Relaxed structures from a DFT study of an adlayer of dmap on Ni-terminated δ-Ni2Si(100) (axes b < a < c)

They can include metastable forms and reference structures, such as a clean host or a free molecule. Learned potentials proposed many of the starting structures, and made any amorphous part.

A slab (C5H12NNi48OSi24), relaxed in rev-vdW-DF2 with the first 32 atoms held:
91
Lattice="10.2355 0 0 -0.551 10.2207 0 0 0 27.5" pbc="T T F"
Ni 0.311 1.679 6
Ni 7.85 4.234 6
Ni 5.154 6.789 6
Ni 2.457 9.344 6
Ni 4.737 0.949 6.646
Ni 2.041 3.504 6.646
Ni 9.58 6.059 6.646
Ni 6.883 8.614 6.646
Si 9.008 0.055 6.872
Si 6.311 2.61 6.872
Si 3.615 5.165 6.872
Si 0.918 7.72 6.872
Si 2.542 1.332 7.232
Si -0.155 3.887 7.232
Si 7.384 6.443 7.232
Si 4.687 8.998 7.232
Ni 8.507 2.226 7.459
Ni 5.81 4.782 7.459
Ni 3.114 7.337 7.459
Ni 0.417 9.892 7.459
Ni 6.777 0.401 8.104
Ni 4.081 2.956 8.104
Ni 1.384 5.511 8.104
Ni 8.923 8.067 8.104
Ni 0.762 2.154 8.508
Ni 8.3 4.709 8.508
Ni 5.604 7.264 8.508
Ni 2.907 9.819 8.508
Ni 9.268 0.329 9.154
Ni 6.571 2.884 9.154
Ni 3.874 5.439 9.154
Ni 1.178 7.994 9.154
Si 9.838 6.33 9.326
Si 7.14 8.886 9.338
Si 4.992 1.228 9.354
Si 2.305 3.776 9.361
Si 8.725 2.475 9.787
Si 6.028 5.014 9.799
Si 3.346 7.568 9.79
Si 0.645 10.132 9.785
Ni 2.775 1.579 9.937
Ni 0.082 4.133 9.921
Ni 7.619 6.689 9.923
Ni 4.918 9.247 9.921
Ni 7.191 0.832 10.526
Ni 1.799 5.946 10.529
Ni 4.512 3.412 10.568
Ni 9.332 8.498 10.588
Ni 0.323 1.721 11.037
Ni 7.885 4.324 11.017
Ni 5.226 6.833 11.017
Ni 2.497 9.357 11.043
Ni 4.701 0.901 11.582
Ni 1.985 3.465 11.589
Ni 9.583 6.06 11.563
Ni 6.87 8.582 11.577
Si 8.952 0.021 12.187
Ni 8.442 2.231 12.196
Ni 3.119 7.274 12.212
Si 0.888 7.669 12.24
Ni 0.404 9.882 12.195
Si 2.515 1.305 12.269
Si 6.203 2.52 12.274
Si -0.208 3.895 12.261
Ni 5.732 4.721 12.273
Si 3.512 5.052 12.282
Si 7.474 6.484 12.276
Si 4.686 8.954 12.259
Ni 6.741 0.359 12.877
Ni 4.003 2.878 12.926
Ni 1.337 5.478 12.894
Ni 8.945 8.107 12.997
O 6.883 5.736 13.705
H 6.063 7.388 14.664
C 6.618 6.466 14.922
N 8.686 7.99 15.049
H 6.988 9.278 15.083
H 8.562 10.097 15.223
H 4.854 5.286 15.283
H 0.355 7.092 15.312
H 0.356 8.876 15.325
H 8.621 5.916 15.417
C 7.991 9.211 15.528
C 7.967 6.79 15.568
C -0.191 7.982 15.652
C 5.769 5.582 15.817
H 6.318 4.669 16.093
H 7.904 9.188 16.632
H 5.484 6.121 16.733
H 7.825 6.93 16.658
H -0.265 7.974 16.757

A slab (C5H12NNi48OSi24), relaxed in rev-vdW-DF2 with the first 32 atoms held:
91
Lattice="10.2355 0 0 -0.551 10.2207 0 0 0 27.5" pbc="T T F"
Ni 0.311 1.679 6
Ni 7.85 4.234 6
Ni 5.154 6.789 6
Ni 2.457 9.344 6
Ni 4.737 0.949 6.646
Ni 2.041 3.504 6.646
Ni 9.58 6.059 6.646
Ni 6.883 8.614 6.646
Si 9.008 0.055 6.872
Si 6.311 2.61 6.872
Si 3.615 5.165 6.872
Si 0.918 7.72 6.872
Si 2.542 1.332 7.232
Si -0.155 3.887 7.232
Si 7.384 6.443 7.232
Si 4.687 8.998 7.232
Ni 8.507 2.226 7.459
Ni 5.81 4.782 7.459
Ni 3.114 7.337 7.459
Ni 0.417 9.892 7.459
Ni 6.777 0.401 8.104
Ni 4.081 2.956 8.104
Ni 1.384 5.511 8.104
Ni 8.923 8.067 8.104
Ni 0.762 2.154 8.508
Ni 8.3 4.709 8.508
Ni 5.604 7.264 8.508
Ni 2.907 9.819 8.508
Ni 9.268 0.329 9.154
Ni 6.571 2.884 9.154
Ni 3.874 5.439 9.154
Ni 1.178 7.994 9.154
Si 9.836 6.331 9.332
Si 7.141 8.886 9.336
Si 4.994 1.227 9.357
Si 2.305 3.775 9.353
Si 8.723 2.475 9.791
Si 6.032 5.013 9.795
Si 3.348 7.569 9.788
Si 0.645 10.132 9.785
Ni 2.776 1.579 9.935
Ni 0.081 4.133 9.917
Ni 7.617 6.689 9.933
Ni 4.92 9.246 9.922
Ni 7.19 0.834 10.526
Ni 1.793 5.948 10.526
Ni 4.517 3.413 10.569
Ni 9.331 8.498 10.583
Ni 0.318 1.719 11.04
Ni 7.885 4.325 11.023
Ni 5.23 6.82 11.021
Ni 2.497 9.358 11.04
Ni 4.7 0.897 11.585
Ni 1.988 3.46 11.578
Ni 9.57 6.054 11.568
Ni 6.872 8.59 11.573
Si 8.948 0.021 12.213
Ni 8.439 2.23 12.204
Si 3.526 5.053 12.248
Ni 3.116 7.274 12.2
Si 0.887 7.664 12.246
Ni 0.402 9.878 12.19
Si 2.513 1.302 12.267
Si 6.2 2.507 12.286
Si -0.203 3.887 12.253
Ni 5.748 4.709 12.288
Si 7.45 6.498 12.308
Si 4.687 8.95 12.256
Ni 6.743 0.351 12.885
Ni 3.999 2.879 12.922
Ni 1.349 5.468 12.88
Ni 8.948 8.097 12.981
O 6.842 5.779 13.732
H 6.628 8.324 14.866
H 9.406 5.867 15.04
H 4.656 6.816 14.993
N 8.674 7.864 15.002
C 6.726 6.173 15.112
H 4.88 5.08 15.317
H -0.178 9.44 15.313
H 8.347 9.945 15.267
H 0.381 7.128 15.364
C 7.259 7.58 15.382
C 5.269 6.084 15.54
C 9.578 6.825 15.548
C 9.039 9.167 15.618
H 7.316 5.434 15.685
H 7.159 7.739 16.475
H 5.173 6.266 16.622
H 9.418 6.708 16.637
H 8.983 9.093 16.722

A slab (C5H12NNi48OSi24), relaxed in rev-vdW-DF2 with the first 32 atoms held:
91
Lattice="10.2355 0 0 -0.551 10.2207 0 0 0 27.5" pbc="T T F"
Ni 0.311 1.679 6
Ni 7.85 4.234 6
Ni 5.154 6.789 6
Ni 2.457 9.344 6
Ni 4.737 0.949 6.646
Ni 2.041 3.504 6.646
Ni 9.58 6.059 6.646
Ni 6.883 8.614 6.646
Si 9.008 0.055 6.872
Si 6.311 2.61 6.872
Si 3.615 5.165 6.872
Si 0.918 7.72 6.872
Si 2.542 1.332 7.232
Si -0.155 3.887 7.232
Si 7.384 6.443 7.232
Si 4.687 8.998 7.232
Ni 8.507 2.226 7.459
Ni 5.81 4.782 7.459
Ni 3.114 7.337 7.459
Ni 0.417 9.892 7.459
Ni 6.777 0.401 8.104
Ni 4.081 2.956 8.104
Ni 1.384 5.511 8.104
Ni 8.923 8.067 8.104
Ni 0.762 2.154 8.508
Ni 8.3 4.709 8.508
Ni 5.604 7.264 8.508
Ni 2.907 9.819 8.508
Ni 9.268 0.329 9.154
Ni 6.571 2.884 9.154
Ni 3.874 5.439 9.154
Ni 1.178 7.994 9.154
Si 9.836 6.331 9.336
Si 7.141 8.885 9.331
Si 4.994 1.228 9.353
Si 2.304 3.775 9.357
Si 8.726 2.473 9.788
Si 6.029 5.015 9.795
Si 3.35 7.566 9.791
Si 0.644 10.133 9.785
Ni 2.775 1.579 9.935
Ni 0.08 4.133 9.922
Ni 7.618 6.689 9.933
Ni 4.919 9.246 9.917
Ni 7.191 0.834 10.526
Ni 1.793 5.947 10.526
Ni 4.513 3.416 10.568
Ni 9.332 8.497 10.583
Ni 0.322 1.719 11.04
Ni 7.876 4.313 11.021
Ni 5.242 6.83 11.022
Ni 2.496 9.354 11.04
Ni 4.697 0.895 11.578
Ni 1.99 3.464 11.585
Ni 9.555 6.047 11.573
Ni 6.879 8.606 11.567
Si 8.953 0.021 12.246
Ni 8.444 2.226 12.201
Si 6.204 2.516 12.249
Ni 3.12 7.269 12.204
Si 0.887 7.659 12.214
Ni 0.404 9.876 12.19
Si 2.513 1.302 12.267
Si -0.203 3.885 12.257
Ni 5.739 4.716 12.286
Si 3.516 5.049 12.286
Si 7.435 6.514 12.307
Si 4.689 8.95 12.253
Ni 6.735 0.365 12.88
Ni 4.007 2.871 12.922
Ni 1.335 5.475 12.886
Ni 8.951 8.094 12.982
O 6.747 5.867 13.728
H 9.282 5.787 14.878
H 7.862 3.747 15.027
N 8.732 7.811 15.003
H 6.705 8.458 15.04
C 7.129 5.789 15.114
H 6.115 3.9 15.332
H 0.589 7.574 15.268
H 0.012 9.261 15.311
C 8.509 6.386 15.387
H 7.914 9.721 15.363
C 7.654 8.67 15.548
C 7.098 4.335 15.56
C -0.218 8.232 15.618
H 6.359 6.353 15.672
H 8.668 6.298 16.482
H 7.273 4.259 16.644
H 7.544 8.507 16.638
H -0.288 8.175 16.722

A slab (C5H12NNi48OSi24), relaxed in rev-vdW-DF2 with the first 32 atoms held:
91
Lattice="10.2355 0 0 -0.551 10.2207 0 0 0 27.5" pbc="T T F"
Ni 0.311 1.679 6
Ni 7.85 4.234 6
Ni 5.154 6.789 6
Ni 2.457 9.344 6
Ni 4.737 0.949 6.646
Ni 2.041 3.504 6.646
Ni 9.58 6.059 6.646
Ni 6.883 8.614 6.646
Si 9.008 0.055 6.872
Si 6.311 2.61 6.872
Si 3.615 5.165 6.872
Si 0.918 7.72 6.872
Si 2.542 1.332 7.232
Si -0.155 3.887 7.232
Si 7.384 6.443 7.232
Si 4.687 8.998 7.232
Ni 8.507 2.226 7.459
Ni 5.81 4.782 7.459
Ni 3.114 7.337 7.459
Ni 0.417 9.892 7.459
Ni 6.777 0.401 8.104
Ni 4.081 2.956 8.104
Ni 1.384 5.511 8.104
Ni 8.923 8.067 8.104
Ni 0.762 2.154 8.508
Ni 8.3 4.709 8.508
Ni 5.604 7.264 8.508
Ni 2.907 9.819 8.508
Ni 9.268 0.329 9.154
Ni 6.571 2.884 9.154
Ni 3.874 5.439 9.154
Ni 1.178 7.994 9.154
Si 4.997 1.218 9.346
Si 2.302 3.769 9.267
Si 9.831 6.344 9.335
Si 7.141 8.888 9.351
Si 8.74 2.455 9.795
Si 6.037 5.023 9.784
Si 3.325 7.577 9.794
Si 0.639 10.121 9.784
Ni 2.777 1.576 9.92
Ni 0.08 4.141 9.867
Ni 7.607 6.686 9.928
Ni 4.918 9.238 9.925
Ni 7.18 0.843 10.537
Ni 4.518 3.386 10.54
Ni 9.32 8.494 10.523
Ni 1.773 5.941 10.595
Ni 7.884 4.259 11.04
Ni 5.176 6.831 11.047
Ni 0.381 1.703 11.084
Ni 2.496 9.411 11.064
Ni 2.063 3.484 11.466
Ni 4.677 0.95 11.584
Ni 9.555 6.014 11.561
Ni 6.854 8.592 11.581
Si -0.149 3.85 12.142
Ni 8.487 2.185 12.223
Si 6.254 2.538 12.248
Ni 5.791 4.753 12.223
Si 3.561 5.134 12.158
Ni 3.072 7.334 12.215
Ni 0.366 9.796 12.2
Si 2.458 1.282 12.29
Si 7.36 6.416 12.253
Si 0.83 7.58 12.306
Si 4.663 9.002 12.256
Si 8.381 10.189 12.316
Ni 6.729 0.371 12.898
Ni 4.072 2.998 12.916
Ni 8.874 8.001 12.896
Ni 1.373 5.378 12.994
O 2.727 1.873 13.943
H 0.796 2.607 14.171
C 1.684 2.42 14.804
N 1.412 4.976 15.009
H 3.22 3.904 15.111
H 9.734 4.04 15.103
H 1.024 0.439 15.341
H 9.719 5.81 15.252
H 3.11 6.221 15.272
C 2.168 3.747 15.409
H 1.537 7.05 15.423
C 0.026 4.9 15.536
C 2.087 6.13 15.659
C 1.347 1.364 15.842
H 2.226 1.14 16.467
H 0.529 1.713 16.491
H 2.138 3.686 16.515
H 0.044 4.803 16.639
H 2.115 5.987 16.757

A slab (C5H12NNi48OSi24), relaxed in rev-vdW-DF2 with the first 32 atoms held:
91
Lattice="10.2355 0 0 -0.551 10.2207 0 0 0 27.5" pbc="T T F"
Ni 0.311 1.679 6
Ni 7.85 4.234 6
Ni 5.154 6.789 6
Ni 2.457 9.344 6
Ni 4.737 0.949 6.646
Ni 2.041 3.504 6.646
Ni 9.58 6.059 6.646
Ni 6.883 8.614 6.646
Si 9.008 0.055 6.872
Si 6.311 2.61 6.872
Si 3.615 5.165 6.872
Si 0.918 7.72 6.872
Si 2.542 1.332 7.232
Si -0.155 3.887 7.232
Si 7.384 6.443 7.232
Si 4.687 8.998 7.232
Ni 8.507 2.226 7.459
Ni 5.81 4.782 7.459
Ni 3.114 7.337 7.459
Ni 0.417 9.892 7.459
Ni 6.777 0.401 8.104
Ni 4.081 2.956 8.104
Ni 1.384 5.511 8.104
Ni 8.923 8.067 8.104
Ni 0.762 2.154 8.508
Ni 8.3 4.709 8.508
Ni 5.604 7.264 8.508
Ni 2.907 9.819 8.508
Ni 9.268 0.329 9.154
Ni 6.571 2.884 9.154
Ni 3.874 5.439 9.154
Ni 1.178 7.994 9.154
Si 9.841 6.327 9.31
Si 7.136 8.89 9.324
Si 4.991 1.223 9.354
Si 2.302 3.772 9.354
Si 8.729 2.483 9.782
Si 6.032 5.014 9.782
Si 3.355 7.571 9.786
Si 0.646 10.13 9.786
Ni 2.767 1.569 9.934
Ni 0.083 4.138 9.923
Ni 7.627 6.699 9.901
Ni 4.92 9.246 9.926
Ni 7.184 0.855 10.524
Ni 4.473 3.37 10.517
Ni 1.812 5.948 10.531
Ni 9.344 8.511 10.594
Ni 0.331 1.722 11.041
Ni 2.497 9.36 11.049
Ni 7.9 4.326 11.066
Ni 5.231 6.834 11.068
Ni 9.543 6.125 11.54
Ni 4.714 0.906 11.587
Ni 1.996 3.48 11.587
Ni 6.93 8.558 11.559
Si 8.959 0.023 12.095
Ni 8.462 2.231 12.207
Si -0.199 3.924 12.249
Ni 5.726 4.692 12.169
Si 7.296 6.348 12.229
Ni 3.124 7.289 12.225
Si 0.904 7.676 12.169
Ni 0.402 9.881 12.217
Si 2.52 1.309 12.262
Si 6.223 2.505 12.322
Si 3.515 5.068 12.314
Si 4.718 8.959 12.259
Ni 6.779 0.335 12.867
Ni 4.023 2.897 12.905
Ni 1.324 5.507 12.88
Ni 9.02 8.154 13.127
O 7.825 6.62 13.852
H 6.512 7.951 14.767
H 9.637 0.542 14.957
H 5.596 5.643 15.032
C 7.178 7.11 15.045
H 7.484 10.01 15.13
N 9.126 8.657 15.177
H 0.844 9.461 15.153
H 0.767 7.699 15.406
C 8.528 9.976 15.481
C 6.386 6 15.71
C 0.292 8.656 15.657
C 8.353 7.593 15.883
H 7.041 5.15 15.955
H 9.022 6.731 16.033
H 5.911 6.368 16.633
H 8.554 10.164 16.572
H 0.326 8.815 16.752
H 8.024 7.96 16.873

A slab (C10H24N2Ni48O2Si24), relaxed in rev-vdW-DF2 with the first 32 atoms held:
110
Lattice="10.2355 0 0 -0.551 10.2207 0 0 0 27.5" pbc="T T F"
Ni 0.311 1.679 6
Ni 7.85 4.234 6
Ni 5.154 6.789 6
Ni 2.457 9.344 6
Ni 4.737 0.949 6.646
Ni 2.041 3.504 6.646
Ni 9.58 6.059 6.646
Ni 6.883 8.614 6.646
Si 9.008 0.055 6.872
Si 6.311 2.61 6.872
Si 3.615 5.165 6.872
Si 0.918 7.72 6.872
Si 2.542 1.332 7.232
Si -0.155 3.887 7.232
Si 7.384 6.443 7.232
Si 4.687 8.998 7.232
Ni 8.507 2.226 7.459
Ni 5.81 4.782 7.459
Ni 3.114 7.337 7.459
Ni 0.417 9.892 7.459
Ni 6.777 0.401 8.104
Ni 4.081 2.956 8.104
Ni 1.384 5.511 8.104
Ni 8.923 8.067 8.104
Ni 0.762 2.154 8.508
Ni 8.3 4.709 8.508
Ni 5.604 7.264 8.508
Ni 2.907 9.819 8.508
Ni 9.268 0.329 9.154
Ni 6.571 2.884 9.154
Ni 3.874 5.439 9.154
Ni 1.178 7.994 9.154
Si 4.994 1.216 9.268
Si 2.293 3.785 9.343
Si 9.839 6.325 9.315
Si 7.137 8.882 9.318
Si 8.729 2.488 9.778
Si 6.016 5.018 9.789
Si 3.356 7.561 9.78
Si 0.654 10.123 9.785
Ni 2.77 1.579 9.863
Ni 0.07 4.135 9.928
Ni 7.624 6.691 9.903
Ni 4.925 9.246 9.906
Ni 7.199 0.846 10.523
Ni 1.789 5.939 10.518
Ni 4.448 3.358 10.583
Ni 9.329 8.504 10.588
Ni 0.328 1.71 11.034
Ni 7.869 4.324 11.081
Ni 5.245 6.869 11.082
Ni 2.532 9.332 11.094
Ni 4.75 0.909 11.468
Ni 9.532 6.114 11.547
Ni 1.993 3.461 11.57
Ni 6.903 8.591 11.562
Si 8.971 0.027 12.069
Si 2.537 1.283 12.128
Ni 8.473 2.231 12.215
Si 6.235 2.559 12.189
Ni 5.703 4.735 12.187
Si 7.3 6.385 12.248
Ni 3.119 7.211 12.212
Si 0.912 7.655 12.162
Ni 0.41 9.865 12.204
Si -0.207 3.914 12.254
Si 4.657 8.934 12.265
Si 3.489 4.988 12.373
Ni 6.8 0.419 12.871
Ni 1.311 5.484 12.882
Ni 4.037 2.786 13
Ni 9.029 8.155 13.111
O 7.81 6.652 13.891
O 4.951 9.49 13.953
H 2.982 10.076 14.218
H 6.595 8.139 14.708
C 3.899 9.982 14.828
H 9.858 0.549 14.901
H 2.14 1.234 14.97
N 3.983 2.292 15.018
H 5.466 5.976 15.045
C 7.178 7.261 15.038
H 5.865 1.367 15.082
H 0.966 9.295 15.074
H 7.668 10.144 15.149
H 2.001 2.982 15.227
N 9.199 8.674 15.174
C 4.836 1.13 15.407
H 5.559 3.636 15.385
H 0.749 7.559 15.383
C 2.592 2.092 15.483
H 3.924 4.348 15.486
H 3.445 7.966 15.462
C 8.716 10.039 15.468
C 0.363 8.56 15.621
C 4.532 3.468 15.726
C 6.277 6.262 15.728
C 8.357 7.682 15.894
C 3.705 8.935 15.915
H 6.85 5.361 16
H 8.967 6.784 16.082
H 4.831 1.075 16.516
H 4.636 8.816 16.493
H 9.348 0.026 16.555
H 2.572 1.925 16.579
H 5.836 6.694 16.639
H 2.908 9.236 16.611
H 0.444 8.746 16.712
H 4.525 3.299 16.824
H 8.03 8.096 16.867

A slab (C10H24N2Ni48O2Si24), relaxed in rev-vdW-DF2 with the first 32 atoms held:
110
Lattice="10.2355 0 0 -0.551 10.2207 0 0 0 27.5" pbc="T T F"
Ni 0.311 1.679 6
Ni 7.85 4.234 6
Ni 5.154 6.789 6
Ni 2.457 9.344 6
Ni 4.737 0.949 6.646
Ni 2.041 3.504 6.646
Ni 9.58 6.059 6.646
Ni 6.883 8.614 6.646
Si 9.008 0.055 6.872
Si 6.311 2.61 6.872
Si 3.615 5.165 6.872
Si 0.918 7.72 6.872
Si 2.542 1.332 7.232
Si -0.155 3.887 7.232
Si 7.384 6.443 7.232
Si 4.687 8.998 7.232
Ni 8.507 2.226 7.459
Ni 5.81 4.782 7.459
Ni 3.114 7.337 7.459
Ni 0.417 9.892 7.459
Ni 6.777 0.401 8.104
Ni 4.081 2.956 8.104
Ni 1.384 5.511 8.104
Ni 8.923 8.067 8.104
Ni 0.762 2.154 8.508
Ni 8.3 4.709 8.508
Ni 5.604 7.264 8.508
Ni 2.907 9.819 8.508
Ni 9.268 0.329 9.154
Ni 6.571 2.884 9.154
Ni 3.874 5.439 9.154
Ni 1.178 7.994 9.154
Si 4.989 1.223 9.332
Si 2.301 3.766 9.266
Si 9.838 6.337 9.307
Si 7.138 8.889 9.302
Si 8.734 2.451 9.79
Si 6.039 5.025 9.78
Si 3.326 7.577 9.792
Si 0.636 10.12 9.782
Ni 2.773 1.575 9.922
Ni 0.081 4.137 9.86
Ni 7.615 6.691 9.883
Ni 4.913 9.243 9.896
Ni 4.516 3.397 10.538
Ni 7.152 0.826 10.593
Ni 1.781 5.937 10.59
Ni 9.315 8.472 10.581
Ni 7.89 4.267 11.04
Ni 0.385 1.716 11.075
Ni 5.179 6.827 11.053
Ni 2.491 9.406 11.068
Ni 2.062 3.492 11.467
Ni 9.557 6.036 11.528
Ni 6.856 8.594 11.517
Ni 4.676 0.943 11.57
Si -0.152 3.869 12.134
Ni 8.497 2.195 12.211
Si 6.253 2.531 12.175
Ni 5.8 4.756 12.24
Si 3.564 5.135 12.171
Si 7.368 6.425 12.171
Ni 3.08 7.337 12.224
Si 0.835 7.606 12.243
Si 4.681 9.006 12.205
Ni 0.37 9.826 12.195
Si 8.373 10.186 12.197
Si 2.469 1.298 12.302
Ni 4.08 2.996 12.9
Ni 6.744 0.363 13.003
Ni 1.359 5.402 12.976
Ni 8.861 8.008 13.013
O 2.74 1.893 13.971
H 0.803 2.627 14.148
H 6.471 8.075 14.531
C 1.678 2.459 14.802
O 8.522 7.883 14.826
H 9.684 4.055 15.032
N 1.351 5.013 14.987
N 6.675 0.343 15.061
H 4.564 0.483 15.118
H 6.042 2.368 15.14
H 3.182 3.982 15.086
H 7.809 2.13 15.175
H 9.641 5.83 15.236
H 4.65 9.043 15.241
H 3.007 6.311 15.267
C 7.248 8.245 15.308
H 8.175 10.189 15.303
H 1.03 0.477 15.369
C 2.136 3.804 15.393
H 1.399 7.087 15.406
C 6.85 1.737 15.538
C -0.044 4.913 15.493
C 1.983 6.189 15.643
C 4.809 10.083 15.551
C 7.23 9.753 15.66
C 1.324 1.421 15.854
H 6.9 6.307 16.204
H 2.182 1.224 16.516
H 0.482 1.775 16.472
H 2.111 3.752 16.5
C 6.917 7.363 16.513
H 6.829 1.763 16.646
H -0.034 4.785 16.594
H 2.003 6.043 16.742
H 4.773 10.145 16.657
H 7.184 9.888 16.761
H 5.935 7.618 16.945
H 7.685 7.487 17.294

A slab (C10H24N2Ni48O2Si24), relaxed in rev-vdW-DF2 with the first 32 atoms held:
110
Lattice="10.2355 0 0 -0.551 10.2207 0 0 0 27.5" pbc="T T F"
Ni 0.311 1.679 6
Ni 7.85 4.234 6
Ni 5.154 6.789 6
Ni 2.457 9.344 6
Ni 4.737 0.949 6.646
Ni 2.041 3.504 6.646
Ni 9.58 6.059 6.646
Ni 6.883 8.614 6.646
Si 9.008 0.055 6.872
Si 6.311 2.61 6.872
Si 3.615 5.165 6.872
Si 0.918 7.72 6.872
Si 2.542 1.332 7.232
Si -0.155 3.887 7.232
Si 7.384 6.443 7.232
Si 4.687 8.998 7.232
Ni 8.507 2.226 7.459
Ni 5.81 4.782 7.459
Ni 3.114 7.337 7.459
Ni 0.417 9.892 7.459
Ni 6.777 0.401 8.104
Ni 4.081 2.956 8.104
Ni 1.384 5.511 8.104
Ni 8.923 8.067 8.104
Ni 0.762 2.154 8.508
Ni 8.3 4.709 8.508
Ni 5.604 7.264 8.508
Ni 2.907 9.819 8.508
Ni 9.268 0.329 9.154
Ni 6.571 2.884 9.154
Ni 3.874 5.439 9.154
Ni 1.178 7.994 9.154
Si 4.993 1.215 9.262
Si 2.292 3.786 9.34
Si 9.838 6.326 9.315
Si 7.138 8.881 9.323
Si 8.73 2.486 9.778
Si 6.02 5.02 9.787
Si 3.356 7.561 9.781
Si 0.653 10.123 9.787
Ni 2.769 1.58 9.863
Ni 0.071 4.136 9.927
Ni 7.623 6.69 9.91
Ni 4.924 9.244 9.908
Ni 7.2 0.845 10.524
Ni 1.788 5.941 10.518
Ni 4.45 3.362 10.577
Ni 9.326 8.506 10.585
Ni 0.327 1.713 11.036
Ni 7.881 4.321 11.077
Ni 5.24 6.863 11.09
Ni 2.53 9.337 11.09
Ni 4.749 0.914 11.46
Ni 9.54 6.118 11.55
Ni 1.997 3.464 11.567
Ni 6.891 8.582 11.567
Si 8.96 0.03 12.072
Si 2.538 1.291 12.131
Ni 8.475 2.231 12.227
Si 6.241 2.555 12.174
Ni 5.718 4.734 12.181
Ni 3.111 7.219 12.211
Si 0.905 7.66 12.189
Ni 0.409 9.869 12.202
Si -0.202 3.914 12.255
Si 7.321 6.373 12.263
Si 4.647 8.942 12.27
Si 3.502 5 12.352
Ni 6.792 0.416 12.872
Ni 1.32 5.481 12.88
Ni 4.051 2.798 12.986
Ni 8.996 8.177 13.088
O 7.824 6.64 13.918
O 4.906 9.497 13.959
H 2.961 10.197 14.155
H 6.007 7.25 14.724
C 3.847 10.035 14.798
H 9.289 0.538 14.952
H 2.172 1.422 15.046
N 4.066 2.364 15.009
C 7.052 7.095 15.05
H 7.039 9.263 15.035
H 0.747 0.004 15.076
H 5.892 1.335 15.088
N 9.029 8.665 15.098
H 2.135 3.182 15.25
H 5.745 3.589 15.271
C 4.848 1.153 15.401
H 4.183 4.439 15.413
H 9.769 6.704 15.436
H 3.242 8.041 15.358
C 9.414 10.046 15.445
C 2.682 2.268 15.519
H 0.751 7.995 15.47
C 7.618 8.454 15.504
C 4.725 3.516 15.66
H 6.889 5.051 15.689
C -0.273 7.731 15.764
C 3.525 8.984 15.851
C 7.097 6.028 16.135
H 4.83 1.091 16.509
H 4.401 8.798 16.494
H 2.693 9.319 16.49
H 9.38 10.194 16.544
H 2.684 2.136 16.621
H 8.078 5.976 16.625
H 7.528 8.553 16.607
H 4.752 3.379 16.762
H 6.336 6.236 16.904
H -0.371 7.806 16.866

A slab (C10H24N2Ni48O2Si24), relaxed in rev-vdW-DF2 with the first 32 atoms held:
110
Lattice="10.2355 0 0 -0.551 10.2207 0 0 0 27.5" pbc="T T F"
Ni 0.311 1.679 6
Ni 7.85 4.234 6
Ni 5.154 6.789 6
Ni 2.457 9.344 6
Ni 4.737 0.949 6.646
Ni 2.041 3.504 6.646
Ni 9.58 6.059 6.646
Ni 6.883 8.614 6.646
Si 9.008 0.055 6.872
Si 6.311 2.61 6.872
Si 3.615 5.165 6.872
Si 0.918 7.72 6.872
Si 2.542 1.332 7.232
Si -0.155 3.887 7.232
Si 7.384 6.443 7.232
Si 4.687 8.998 7.232
Ni 8.507 2.226 7.459
Ni 5.81 4.782 7.459
Ni 3.114 7.337 7.459
Ni 0.417 9.892 7.459
Ni 6.777 0.401 8.104
Ni 4.081 2.956 8.104
Ni 1.384 5.511 8.104
Ni 8.923 8.067 8.104
Ni 0.762 2.154 8.508
Ni 8.3 4.709 8.508
Ni 5.604 7.264 8.508
Ni 2.907 9.819 8.508
Ni 9.268 0.329 9.154
Ni 6.571 2.884 9.154
Ni 3.874 5.439 9.154
Ni 1.178 7.994 9.154
Si 4.99 1.225 9.349
Si 2.302 3.773 9.314
Si 7.14 8.884 9.309
Si 9.837 6.33 9.373
Si 8.714 2.482 9.793
Si 6.05 5.009 9.795
Si 3.34 7.569 9.795
Si 0.643 10.131 9.78
Ni 2.775 1.576 9.923
Ni 0.087 4.136 9.92
Ni 7.618 6.695 9.925
Ni 4.92 9.245 9.897
Ni 4.514 3.396 10.54
Ni 7.173 0.862 10.555
Ni 1.768 5.956 10.59
Ni 9.35 8.464 10.586
Ni 0.324 1.76 11.006
Ni 7.957 4.362 11.003
Ni 2.481 9.369 11.026
Ni 5.215 6.788 11.052
Ni 2.027 3.49 11.536
Ni 6.847 8.546 11.527
Ni 4.676 0.897 11.583
Ni 9.591 6.089 11.654
Si 8.945 0.042 11.986
Si 3.604 5.109 12.123
Ni 8.391 2.22 12.233
Ni 5.824 4.682 12.241
Ni 3.098 7.316 12.215
Si 4.659 8.951 12.201
Ni 0.394 9.904 12.183
Si 2.489 1.343 12.266
Si 6.171 2.468 12.302
Si -0.085 3.954 12.276
Si 7.457 6.456 12.344
Si 0.859 7.687 12.359
Ni 6.727 0.306 12.888
Ni 4.006 2.918 12.892
Ni 1.471 5.487 12.997
Ni 8.851 8.215 12.997
O 9.601 3.14 13.695
O 7.059 5.803 13.907
H 7.92 0.31 14.603
H 6.121 9.202 14.579
H 5.71 7.157 14.713
H 9.061 4.749 14.88
C 9.537 3.758 14.991
H 3.32 3.928 14.971
N 1.518 5.039 15.038
C 6.562 6.524 15.036
N 8.124 8.581 14.984
C 7.035 9.581 15.072
H 1.267 2.96 15.209
H 3.511 5.695 15.154
H 9.583 10.09 15.188
H 0.036 6.494 15.316
H 7.707 2.71 15.43
H 1.699 7.099 15.427
C 0.731 3.872 15.519
H 5.536 4.699 15.546
C 2.914 4.83 15.465
C 1.034 6.267 15.695
C 7.664 7.364 15.697
H -0.107 8.484 15.697
C 9.28 9.171 15.708
H 8.527 6.703 15.849
C 8.692 2.874 15.891
H 9.181 1.898 16.035
C 6.093 5.493 16.059
H 6.791 9.797 16.131
H 0.718 3.908 16.628
H 2.969 4.704 16.566
H 6.955 5.028 16.559
H 7.303 7.667 16.703
H 5.453 5.954 16.826
H 1.008 6.143 16.799
H 9.002 9.402 16.757
H 8.552 3.34 16.878
